Relaxed surfaces of Mn2Ir (Cmmm)

Miller indices refer to the conventional cell with roughly a = 11.6 Å, b = 3.9 Å, c = 3.7 Å. A slab's termination, or an adsorbate's site, needn't be the most stable one. Unless it was free, the lattice is the bulk crystal's, which may come from another functional.

A (311) slab (20 Ir and 40 Mn atoms), relaxed in r2SCAN:
60
Lattice="5.3252 0 0 2.4393 14.1443 0 0 0 23.1943" pbc="T T F"
Mn 2.663 3.124 7.068
Mn 4.017 5.56 7.109
Mn 3.882 10.197 7.068
Mn 5.237 12.632 7.109
Mn 4.088 0.916 7.226
Mn 1.35 5.568 7.204
Mn 5.307 7.989 7.226
Mn 2.57 12.64 7.204
Ir 1.405 0.806 7.29
Ir 5.335 3.221 7.329
Ir 2.624 7.878 7.29
Ir 6.555 10.293 7.329
Mn 5.409 1.633 9.394
Ir 2.756 1.754 9.434
Mn 1.369 4.06 9.396
Mn 4.017 4.072 9.376
Ir 5.321 6.373 9.37
Mn 2.679 6.476 9.434
Mn 6.628 8.705 9.394
Ir 3.976 8.826 9.434
Mn 2.589 11.133 9.396
Mn 5.236 11.144 9.376
Ir 6.541 13.445 9.37
Mn 3.898 13.548 9.434
Mn 2.816 0.147 11.555
Ir 0.153 0.234 11.627
Mn 1.443 2.565 11.597
Mn 4.106 2.565 11.597
Ir 2.733 4.895 11.568
Mn 5.396 4.982 11.639
Mn 4.035 7.22 11.555
Ir 1.373 7.306 11.627
Mn 2.663 9.637 11.597
Mn 5.325 9.637 11.597
Ir 3.953 11.967 11.568
Mn 6.615 12.054 11.639
Mn 1.517 1.069 13.798
Mn 4.194 1.058 13.819
Ir 5.455 3.376 13.76
Mn 2.803 3.496 13.8
Mn 1.427 5.726 13.76
Ir 4.11 5.828 13.824
Mn 2.736 8.141 13.798
Mn 5.414 8.13 13.819
Ir 6.674 10.448 13.76
Mn 4.022 10.568 13.8
Mn 2.646 12.798 13.76
Ir 5.329 12.901 13.824
Ir 2.876 1.908 15.866
Ir 1.481 4.323 15.905
Ir 4.095 8.98 15.866
Ir 2.701 11.396 15.905
Mn 4.123 4.213 15.968
Mn 2.755 6.634 15.991
Mn 5.343 11.285 15.968
Mn 3.975 13.706 15.991
Mn 5.548 2.005 16.126
Mn 5.414 6.642 16.085
Mn 6.768 9.077 16.126
Mn 6.633 13.714 16.085

A (100) slab (4 Ir and 8 Mn atoms), relaxed in r2SCAN:
12
Lattice="3.7125 0 0 0 3.8177 0 0 0 24.2027" pbc="T T F"
Mn 1.856 0 7.013
Ir 0 1.909 7.376
Mn 0 0 9.169
Mn 1.856 1.909 9.169
Ir 0 1.909 11.082
Mn 1.856 0 11.21
Mn 1.856 1.909 12.993
Ir 0 0 13.121
Mn 1.856 0 15.034
Mn 0 1.909 15.034
Ir 0 0 16.827
Mn 1.856 1.909 17.19

A (511) slab (24 Ir and 48 Mn atoms), relaxed in r2SCAN:
72
Lattice="5.3252 0 0 2.2905 17.7032 0 0 0 24.3819" pbc="T T F"
Mn 5.117 8.338 7.172
Mn 3.599 17.19 7.172
Ir 2.413 8.69 7.393
Ir 6.221 17.541 7.393
Mn 2.596 2.031 7.722
Mn 6.404 10.882 7.722
Mn 5.29 1.972 7.814
Mn 3.773 10.824 7.814
Mn 3.932 4.328 8.425
Mn 2.414 13.18 8.425
Ir 1.244 4.215 8.457
Ir 5.052 13.066 8.457
Mn 2.514 6.514 8.761
Mn 6.322 15.365 8.761
Ir 5.194 6.534 9.023
Ir 3.676 15.385 9.023
Mn 2.651 0.009 9.557
Mn 3.805 8.831 9.579
Mn 6.459 8.86 9.557
Mn 2.287 17.682 9.579
Ir 3.953 2.242 10.12
Ir 2.435 11.093 10.12
Mn 1.305 2.337 10.192
Mn 5.113 11.189 10.192
Mn 5.257 4.489 10.719
Mn 3.74 13.34 10.719
Ir 2.614 4.614 10.757
Ir 6.421 13.465 10.757
Mn 3.881 6.846 11.298
Mn 1.241 6.852 11.293
Mn 2.363 15.698 11.298
Mn 5.049 15.703 11.293
Ir 1.368 0.268 11.851
Ir 5.176 9.12 11.851
Mn 4.03 0.326 11.97
Mn 2.513 9.178 11.97
Mn 2.663 2.523 12.412
Mn 6.471 11.375 12.412
Ir 5.325 2.581 12.531
Ir 3.808 11.433 12.531
Mn 3.935 4.849 13.089
Mn 1.296 4.855 13.084
Mn 2.418 13.701 13.089
Mn 5.103 13.707 13.084
Ir 2.563 7.087 13.625
Ir 6.37 15.939 13.625
Mn 5.244 7.212 13.663
Mn 3.727 16.064 13.663
Mn 5.388 0.512 14.189
Mn 3.871 9.364 14.189
Ir 2.741 0.608 14.262
Ir 1.224 9.459 14.262
Mn 4.042 2.841 14.824
Mn 1.371 2.87 14.803
Mn 2.525 11.692 14.824
Mn 5.179 11.722 14.803
Ir 5.308 5.167 15.359
Ir 3.79 14.019 15.359
Mn 2.662 5.187 15.621
Mn 6.47 14.039 15.621
Ir 3.932 7.486 15.924
Ir 2.415 16.338 15.924
Mn 1.245 7.373 15.957
Mn 5.052 16.225 15.957
Mn 1.403 0.877 16.568
Mn 5.211 9.729 16.568
Mn 4.098 0.819 16.66
Mn 2.58 9.67 16.66
Ir 2.763 3.011 16.989
Ir 6.571 11.863 16.989
Mn 5.385 3.363 17.21
Mn 3.867 12.214 17.21
